Relaxed surfaces of HfMn6Sn6 (P6/mmm)

Miller indices refer to the conventional cell with roughly a = 5.4 Å, c = 9.0 Å. A slab's termination, or an adsorbate's site, needn't be the most stable one. Unless it was free, the lattice is the bulk crystal's, which may come from another functional.

A (0001) slab (2 Hf, 12 Mn and 12 Sn atoms, net moment 3.3 μB), relaxed in RPBE with the first 13 atoms held:
26
Lattice="5.447 0 0 -2.7235 4.7172 0 0 0 31.5474" pbc="T T F"
Sn 2.724 1.572 6.07
Sn 0 3.145 6.07
Sn 0 0 7.782
Mn 2.724 0 8.518
Mn -1.362 2.359 8.518
Mn 1.362 2.359 8.518
Hf 0 0 10.774
Sn 2.724 1.572 10.774
Sn 0 3.145 10.774
Mn 2.724 0 13.006
Mn -1.362 2.359 13.006
Mn 1.362 2.359 13.006
Sn 0 0 13.749
Sn 2.724 1.572 15.299
Sn 0 3.145 15.299
Sn 0 0 16.866
Mn 2.724 0 17.594
Mn -1.362 2.359 17.594
Mn 1.362 2.359 17.594
Hf 0 0 19.845
Sn 2.724 1.572 19.818
Sn 0 3.145 19.818
Mn 2.724 0 22.088
Mn -1.362 2.359 22.088
Mn 1.362 2.359 22.088
Sn 0 0 22.932

A (0001) slab with H added as an adsorbate (1 H, 6 Hf, 36 Mn and 36 Sn atoms, net moment 8.7 μB), relaxed in RPBE with the first 39 atoms held:
79
Lattice="0 9.4345 0 -8.1705 4.7172 0 0 0 31.5474" pbc="T T F"
Sn -2.724 1.572 6.07
Sn -5.447 3.145 6.07
Sn 0 3.145 6.07
Sn -5.447 6.29 6.07
Sn 0 6.29 6.07
Sn -2.724 7.862 6.07
Sn 0 0 7.782
Sn -2.724 4.717 7.782
Sn -5.447 9.434 7.782
Mn -4.085 2.359 8.518
Mn -1.362 2.359 8.518
Mn -5.447 4.717 8.518
Mn 0 4.717 8.518
Mn -6.809 7.076 8.518
Mn -4.085 7.076 8.518
Mn -1.362 7.076 8.518
Mn -2.724 9.434 8.518
Mn -6.809 11.793 8.518
Hf 0 0 10.774
Sn -2.724 1.572 10.774
Sn -5.447 3.145 10.774
Sn 0 3.145 10.774
Hf -2.724 4.717 10.774
Sn -5.447 6.29 10.774
Sn 0 6.29 10.774
Sn -2.724 7.862 10.774
Hf -5.447 9.434 10.774
Mn -4.085 2.359 13.006
Mn -1.362 2.359 13.006
Mn -5.447 4.717 13.006
Mn 0 4.717 13.006
Mn -6.809 7.076 13.006
Mn -4.085 7.076 13.006
Mn -1.362 7.076 13.006
Mn -2.724 9.434 13.006
Mn -6.809 11.793 13.006
Sn 0 0 13.749
Sn -2.724 4.717 13.749
Sn -5.447 9.434 13.749
Sn -2.724 1.572 15.295
Sn -5.45 3.146 15.299
Sn -5.447 6.29 15.302
Sn 0 6.29 15.302
Sn -8.168 7.864 15.299
Sn -2.724 7.859 15.299
Sn -8.169 4.716 16.868
Sn -2.724 4.719 16.868
Sn -5.448 9.434 16.868
Mn -4.089 2.361 17.58
Mn -1.358 2.361 17.58
Mn -5.446 4.718 17.602
Mn -0.001 4.718 17.602
Mn -6.809 7.075 17.602
Mn -4.086 7.077 17.602
Mn -1.361 7.077 17.602
Mn -2.724 9.43 17.58
Mn -6.808 11.792 17.602
Hf 0 0 19.849
Sn -2.724 1.572 19.78
Sn -5.439 3.14 19.822
Sn -0.008 3.14 19.822
Hf -2.724 4.718 19.849
Sn -5.447 6.29 19.832
Sn 0 6.29 19.832
Sn -2.724 7.871 19.822
Hf -5.447 9.434 19.849
Mn -4.064 2.346 22.068
Mn -1.383 2.346 22.068
Mn -5.433 4.7 22.095
Mn -0.014 4.7 22.095
Mn -6.83 7.073 22.095
Mn -4.077 7.096 22.095
Mn -1.37 7.096 22.095
Mn -2.724 9.459 22.068
Mn -6.787 11.79 22.095
Sn -8.157 4.709 22.924
Sn -2.724 4.733 22.924
Sn -5.461 9.426 22.924
H -2.724 1.572 22.993

A (0001) slab with Cl added as an adsorbate (1 Cl, 6 Hf, 36 Mn and 36 Sn atoms, net moment 8.6 μB), relaxed in RPBE with the first 39 atoms held:
79
Lattice="0 9.4345 0 -8.1705 4.7172 0 0 0 31.5474" pbc="T T F"
Sn -2.724 1.572 6.07
Sn -5.447 3.145 6.07
Sn 0 3.145 6.07
Sn -5.447 6.29 6.07
Sn 0 6.29 6.07
Sn -2.724 7.862 6.07
Sn 0 0 7.782
Sn -2.724 4.717 7.782
Sn -5.447 9.434 7.782
Mn -4.085 2.359 8.518
Mn -1.362 2.359 8.518
Mn -5.447 4.717 8.518
Mn 0 4.717 8.518
Mn -6.809 7.076 8.518
Mn -4.085 7.076 8.518
Mn -1.362 7.076 8.518
Mn -2.724 9.434 8.518
Mn -6.809 11.793 8.518
Hf 0 0 10.774
Sn -2.724 1.572 10.774
Sn -5.447 3.145 10.774
Sn 0 3.145 10.774
Hf -2.724 4.717 10.774
Sn -5.447 6.29 10.774
Sn 0 6.29 10.774
Sn -2.724 7.862 10.774
Hf -5.447 9.434 10.774
Mn -4.085 2.359 13.006
Mn -1.362 2.359 13.006
Mn -5.447 4.717 13.006
Mn 0 4.717 13.006
Mn -6.809 7.076 13.006
Mn -4.085 7.076 13.006
Mn -1.362 7.076 13.006
Mn -2.724 9.434 13.006
Mn -6.809 11.793 13.006
Sn 0 0 13.749
Sn -2.724 4.717 13.749
Sn -5.447 9.434 13.749
Sn -2.723 1.572 15.3
Sn -5.447 3.145 15.301
Sn 0 3.145 15.297
Sn -5.447 6.29 15.3
Sn 0 6.29 15.3
Sn -2.724 7.862 15.301
Sn 0 -0.001 16.864
Sn -2.724 4.718 16.864
Sn -5.447 9.435 16.864
Mn -4.08 2.359 17.602
Mn -1.36 2.36 17.586
Mn -5.45 4.722 17.602
Mn 0 4.715 17.586
Mn -6.811 7.077 17.586
Mn -4.09 7.076 17.602
Mn -1.359 7.071 17.602
Mn -2.721 9.439 17.602
Mn -6.811 11.789 17.602
Sn -2.704 1.584 19.828
Sn -5.447 3.145 19.818
Sn 0 3.145 19.817
Hf -2.726 4.719 19.842
Sn -5.467 6.301 19.828
Sn 0 6.267 19.828
Sn -2.724 7.862 19.818
Hf -5.444 9.436 19.842
Hf 0 9.431 19.842
Mn -4.05 2.405 22.066
Mn -1.349 2.366 22.13
Mn -5.505 4.724 22.066
Mn 0 4.703 22.13
Mn -1.385 7.022 22.066
Mn -6.821 7.083 22.13
Mn -4.12 7.122 22.066
Mn -2.666 9.441 22.066
Mn -6.786 11.74 22.066
Sn -2.85 4.79 22.896
Sn 0 9.288 22.896
Sn -5.32 9.508 22.896
Cl 0 3.145 24.095

A (0001) slab (6 Hf, 36 Mn and 36 Sn atoms, net moment 9.4 μB), relaxed in RPBE with the first 39 atoms held:
78
Lattice="0 9.4345 0 -8.1705 4.7172 0 0 0 31.5474" pbc="T T F"
Sn -2.724 1.572 6.07
Sn -5.447 3.145 6.07
Sn 0 3.145 6.07
Sn -5.447 6.29 6.07
Sn 0 6.29 6.07
Sn -2.724 7.862 6.07
Sn 0 0 7.782
Sn -2.724 4.717 7.782
Sn -5.447 9.434 7.782
Mn -4.085 2.359 8.518
Mn -1.362 2.359 8.518
Mn -5.447 4.717 8.518
Mn 0 4.717 8.518
Mn -6.809 7.076 8.518
Mn -4.085 7.076 8.518
Mn -1.362 7.076 8.518
Mn -2.724 9.434 8.518
Mn -6.809 11.793 8.518
Hf 0 0 10.774
Sn -2.724 1.572 10.774
Sn -5.447 3.145 10.774
Sn 0 3.145 10.774
Hf -2.724 4.717 10.774
Sn -5.447 6.29 10.774
Sn 0 6.29 10.774
Sn -2.724 7.862 10.774
Hf -5.447 9.434 10.774
Mn -4.085 2.359 13.006
Mn -1.362 2.359 13.006
Mn -5.447 4.717 13.006
Mn 0 4.717 13.006
Mn -6.809 7.076 13.006
Mn -4.085 7.076 13.006
Mn -1.362 7.076 13.006
Mn -2.724 9.434 13.006
Mn -6.809 11.793 13.006
Sn 0 0 13.749
Sn -2.724 4.717 13.749
Sn -5.447 9.434 13.749
Sn -2.724 1.572 15.3
Sn -5.447 3.145 15.3
Sn 0 3.145 15.3
Sn -5.447 6.29 15.3
Sn 0 6.29 15.3
Sn -2.724 7.862 15.3
Sn 0 0 16.873
Sn -2.724 4.717 16.873
Sn -5.447 9.435 16.873
Mn -4.085 2.359 17.595
Mn -1.362 2.359 17.595
Mn -5.447 4.717 17.595
Mn 0 4.717 17.595
Mn -6.809 7.076 17.595
Mn -4.085 7.076 17.595
Mn -1.362 7.076 17.595
Mn -2.723 9.435 17.595
Mn -6.809 11.793 17.595
Sn -2.723 1.572 19.82
Sn -5.447 3.145 19.82
Sn 0 3.145 19.821
Sn -5.447 6.29 19.82
Sn 0 6.29 19.82
Sn -2.724 7.862 19.82
Hf 0 -0.001 19.859
Hf -2.724 4.718 19.859
Hf -5.446 9.435 19.859
Mn -4.085 2.359 22.091
Mn -1.362 2.359 22.093
Mn -5.447 4.717 22.091
Mn 0 4.717 22.093
Mn -6.809 7.076 22.093
Mn -4.085 7.076 22.091
Mn -1.362 7.076 22.091
Mn -2.724 9.434 22.091
Mn -6.809 11.793 22.091
Sn 0 -0.001 22.941
Sn -2.724 4.718 22.941
Sn -5.446 9.435 22.941
